Relaxed surfaces of Zr2Co12P7 (P-6)

Miller indices refer to the conventional cell with roughly a = 8.9 Å, c = 3.5 Å. A slab's termination, or an adsorbate's site, needn't be the most stable one. Unless it was free, the lattice is the bulk crystal's, which may come from another functional.

A (12-31) slab (60 Co, 35 P and 10 Zr atoms, net moment 39.6 μB), relaxed in r2SCAN with the first 33 atoms held:
105
Lattice="9.5212 0 0 -1.4597 11.2354 0 0 0 25.3778" pbc="T T F"
P 0.748 5.107 10.87
Co 1.86 7.111 10.865
P 3.931 3.259 10.981
Co 4.98 5.245 11.033
P 9.463 0.067 11.154
P 7.474 2.995 11.982
P 8.061 7.761 12.122
P 2.021 11.072 12.121
Co 4.037 7.271 12.215
Co 7.275 5.379 12.342
Co 0.696 9.053 12.267
P 5.168 9.215 12.263
Zr 6.081 0.672 12.496
Co 0.157 6.478 12.548
Co -0.115 3.965 12.606
Co 3.34 2.015 12.667
Co 5.465 3.453 12.673
Co 1.465 0.324 12.786
Co 8.797 1.482 12.829
Zr 2.641 4.819 12.869
Co 7.351 10.055 12.879
P 2.068 7.516 13.111
Co 3.181 9.52 13.106
P 5.252 5.668 13.222
Co 6.3 7.654 13.275
P 1.263 2.476 13.395
P 8.795 5.404 14.224
P 4.801 2.246 14.363
P -0.139 10.17 14.364
Co 3.477 0.227 14.509
P 7.948 0.389 14.505
Co 5.357 9.681 14.456
Co -0.925 7.788 14.583
P 3.332 9.453 7.497
P 5.532 3.054 7.685
P -0.697 6.245 7.698
P 2.511 4.419 7.774
Co 1.415 2.472 7.938
Co 4.705 0.496 8.041
Co 7.078 1.652 8.068
Co 7.323 4.298 8.106
Zr 1.956 7.053 8.113
Co 5.285 10.376 8.143
Co -0.712 8.375 8.178
Co 1.303 9.909 8.178
Co 6.809 6.752 8.339
Co 4.738 5.25 8.394
Co 4.661 7.898 8.356
Zr 8.058 11.219 8.51
P 2.632 0.817 8.639
P 8.893 2.708 8.558
Co 0.483 4.694 8.599
Co 3.717 2.849 8.751
P 6.698 8.899 8.769
P 6.174 0.587 9.717
P 6.772 5.409 9.948
P 0.683 8.676 9.854
Co 2.706 4.84 9.968
Co -0.638 6.63 10.047
P 3.856 6.792 10.014
Co 5.99 3.006 10.076
Zr 3.298 9.526 10.227
Co 8.384 4.056 10.348
Co 8.088 1.552 10.354
Co 0.565 10.843 10.426
Co 4.151 1.071 10.456
Co 8.19 9.141 10.53
Zr 1.331 2.394 10.598
Co 6.002 7.683 10.613
Co 6.016 10.305 10.588
Zr 7.387 3.1 14.777
Co 1.203 6.382 14.844
Co 1.48 8.868 14.785
Co 4.65 4.44 14.9
Co 6.781 5.863 14.928
Co 2.779 2.706 15.013
Co 0.616 1.192 15.11
Co 0.581 3.878 15.068
Zr 3.96 7.21 15.143
Co 5.971 0.69 15.335
P 3.387 9.943 15.352
P 6.591 8.072 15.491
Co 7.603 10.077 15.477
P 2.566 4.875 15.65
P 0.631 7.89 16.615
Co 0.426 10.35 16.565
Co 8.131 0.869 16.71
Co 4.731 2.625 16.682
P 6.095 4.704 16.699
P 2.727 1.461 16.815
P -0.211 2.858 16.89
Zr 8.771 5.57 16.851
Co 2.586 8.832 17.048
Co 4.282 0.024 17.069
Co 1.999 6.353 17.238
Co 6.01 6.861 17.169
Co 8.082 8.352 17.154
Zr 5.319 9.702 17.241
Co 1.941 3.575 17.257
Co 4.06 5.128 17.26
Co 7.227 3.036 17.462
P 6.119 1.116 17.562
P 7.943 10.502 17.648
Co 0.863 1.183 17.691
P 3.969 7.327 17.877

A (10-10) slab (24 Co, 14 P and 4 Zr atoms, net moment 17 μB), relaxed in r2SCAN with the first 16 atoms held:
42
Lattice="3.5456 0 0 0 8.8364 0 0 0 29.2125" pbc="T T F"
Co 0 1.375 11.846
Co 1.773 2.953 12.821
P 1.773 5.192 13.04
Co 0 6.621 13.302
Zr 1.773 0 13.611
P 0 2.091 13.905
Co 0 4.263 14.06
Co 1.773 5.895 15.153
P 0 7.536 15.274
Co 1.773 2.806 15.387
Co 0 0.841 15.683
P 0 4.418 16.161
Co 1.773 8.043 16.562
P 1.773 1.329 17.052
Co 0 6.316 17.078
Co 0 2.676 17.347
P 0 3.097 7.63
Co 1.773 1.346 7.795
Co 1.773 7.58 8.009
Co 0 5.197 8.218
P 0 8.826 8.224
Co 1.773 3.593 8.932
P 1.773 5.787 9.351
Co 0 1.866 9.461
Co 0 7.161 9.698
Co 1.773 0.127 10.267
P 1.773 2.313 10.74
Zr 0 4.42 11.062
Co 1.773 6.671 11.435
P 0 8.046 11.651
Co 1.773 4.553 17.961
P 1.773 6.751 18.391
Zr 0 8.834 18.767
Co 1.773 2.236 19.088
P 0 3.609 19.3
Co 0 5.817 19.46
Co 1.773 7.29 20.519
P 1.773 0.822 20.814
Co 0 2.186 20.931
Zr 1.773 4.479 21.08
P 0 6.438 21.586
Co 0 8.627 21.574

A (20-21) slab (48 Co, 28 P and 8 Zr atoms, net moment 33.6 μB), relaxed in r2SCAN with the first 31 atoms held:
84
Lattice="8.8364 0 0 4.4182 10.4329 0 0 0 25.5418" pbc="T T F"
P 2.102 3.85 10.78
Co 6.634 0.765 11.222
Co 11.357 6.019 11.187
Co 11.778 8.636 11.179
Co 6.578 3.33 11.262
Co 6.03 8.464 11.339
Co 6.16 5.821 11.37
P 2.327 0.323 11.632
Co 0.155 0.209 11.737
Co 9.629 7.602 12.138
Co 1.465 2.323 12.196
P 8.063 2.162 12.344
Zr 8.836 4.82 12.298
P 7.508 7.243 12.47
P 10.137 9.752 12.562
Zr 4.418 1.744 12.732
P 5.208 4.385 12.701
Co 3.044 4.243 12.833
Co 7.996 9.451 12.84
Co 4.283 6.588 13.077
P 4.418 9.101 13.165
P 10.938 6.26 13.381
Co 7.36 0.613 13.78
Co 6.634 3.175 13.823
Co 11.357 8.429 13.788
Co 1.612 0.441 13.94
Co 6.578 5.74 13.863
Co 6.16 8.231 13.971
P 2.327 2.733 14.233
Co 8.992 2.619 14.338
Co 9.629 10.012 14.738
P 9.654 10.16 7.503
Co 7.498 10.011 7.78
P 4.433 4.433 8.008
Co 4.355 1.821 8.052
P 2.164 1.518 8.217
Co 2.498 3.659 8.603
Co 6.573 0.966 8.719
Co 11.064 8.855 8.683
Co 6.174 3.448 8.8
Co 3.16 6.176 8.824
Co 5.764 6.025 8.936
P 6.757 8.29 8.922
Co 4.582 8.269 9.158
Co 9.655 5.141 9.567
Co 5.895 10.368 9.594
Zr 8.858 2.386 9.695
P 12.511 10.207 9.673
P 7.502 4.843 9.792
P 10.109 7.27 9.797
P 5.228 1.995 10.103
Zr 8.841 9.708 10.065
Co 7.985 7.013 10.226
Co 3.056 1.866 10.277
Co 4.299 4.251 10.458
P 4.424 6.761 10.605
Co 10.321 4.758 14.812
Zr 8.838 7.222 14.914
P 8.059 4.569 14.959
P 7.489 9.657 15.046
P 5.723 1.733 15.157
Zr 4.394 4.172 15.33
P 5.254 6.83 15.275
Co 3.574 1.42 15.409
Co 3.087 6.712 15.496
Co 4.318 9.211 15.488
P 8.823 1.173 15.976
P 11.025 8.732 16.057
Co 6.889 0.421 16.402
Co 7.373 3.003 16.386
Co 1.584 2.819 16.472
Co 6.644 5.621 16.488
Co 6.571 8.196 16.503
Co 1.766 0.162 16.615
Co 8.961 5.002 16.918
P 2.264 5.17 16.917
Co 5.223 2.07 17.265
Co 10.239 7.177 17.313
Zr 8.805 9.734 17.309
P 3.099 1.637 17.647
P 8.08 7.042 17.565
Zr 4.471 6.539 17.697
P 5.745 4.133 17.791
Co 3.595 3.803 17.916

A (21-31) slab (60 Co, 35 P and 10 Zr atoms, net moment 43.9 μB), relaxed in r2SCAN with the first 37 atoms held:
105
Lattice="9.5212 0 0 1.4597 11.2354 0 0 0 25.9418" pbc="T T F"
Co 2.24 9.402 11.014
Co 9.585 10.76 11.077
Zr 2.12 6.556 11.198
P 0.573 0.436 11.257
P 2.047 3.802 11.311
Co 5.862 0.609 11.382
Co 3.566 1.923 11.421
P 5.59 2.823 11.647
Co 7.59 9.213 11.564
P 5.56 10.703 11.572
Co 4.056 4.524 11.718
Co 8.925 6.947 11.982
Co 9.637 4.494 12.234
Co 1.163 2.209 12.503
Co 4.86 6.824 12.525
P 3.4 8.532 12.633
P 6.938 7.583 12.932
Co 3.404 10.941 12.85
P 8.453 10.948 13.012
Zr 6.88 4.819 13.066
Co 5.416 9.229 13.071
Co 8.981 0.576 13.256
Co 6.805 1.933 13.318
Zr 10.321 8.965 13.439
P 8.774 2.845 13.498
Co 4.541 3.018 13.623
P 10.248 6.212 13.552
Co 2.246 4.333 13.662
Co 4.81 0.387 13.805
P 2.78 1.877 13.813
P 4.269 5.232 13.888
Co 2.735 6.934 13.959
Co 7.604 9.356 14.224
Co 8.316 6.903 14.475
Co 9.364 4.618 14.744
Co 3.54 9.233 14.766
P 2.08 10.941 14.874
Co 1.751 1.555 7.503
Co 4.428 10.712 7.841
Co 7.567 2.01 8.215
P 6.081 3.709 8.158
P 7.48 7.245 8.252
P 9.6 2.771 8.376
Co 5.774 5.912 8.395
P 1.683 6.096 8.541
Co 8.062 4.533 8.554
Co 5.714 8.516 8.56
Zr 1.488 11.145 8.715
Co 3.634 6.981 8.821
Co 1.435 8.312 8.885
P 3.389 9.165 8.939
P 3.402 1.327 8.954
Zr 3.547 4.1 9.098
Co 8.346 9.2 9.19
P 6.848 0.258 9.317
Co 5.393 2.068 9.442
Co 9.194 6.725 9.401
Co 6.275 10.659 9.462
Co 0.773 4.468 9.686
Co 1.473 2.072 9.973
Co 6.237 4.393 10.333
Co 3.914 11.034 10.267
P 4.784 6.136 10.413
Co 6.818 6.952 10.592
P 8.311 5.167 10.667
P 9.762 8.535 10.714
Co 4.724 8.615 10.692
Zr 8.215 2.402 10.772
Co 0.619 2.104 15.099
P 5.66 2.111 15.232
P 5.63 10.008 15.192
Co 2.636 0.404 15.308
Zr 5.576 7.225 15.318
Co 7.664 2.976 15.542
Co 5.508 4.356 15.531
Zr 7.534 0.119 15.737
P 7.482 5.254 15.786
Co 3.232 5.423 15.814
P 8.888 8.612 15.814
Co 0.915 6.746 15.918
P 1.478 4.19 16.001
P 2.935 7.64 16.125
Co 3.605 2.863 16.179
Co 1.437 9.331 16.172
Co 4.794 0.582 16.602
Co 6.931 9.348 16.797
Co 0.755 0.409 17.022
Co 8.023 7.022 17.06
P 8.837 2.188 17.258
Co 8.95 4.541 17.317
P 2.811 1.164 17.392
Zr 4.169 9.655 17.44
Co 1.364 2.783 17.529
P 4.328 4.598 17.591
Zr 6.189 2.624 17.733
Co 6.305 5.43 17.67
Co 4.114 6.801 17.743
Co 1.99 5.274 17.883
Co 9.152 9.177 17.942
P 6.063 7.694 17.97
Co 1.952 7.846 18.132
P 7.65 11.003 18.11
P 9.743 6.575 18.237
P 1.58 10.025 18.336
Co 8.181 0.468 18.36
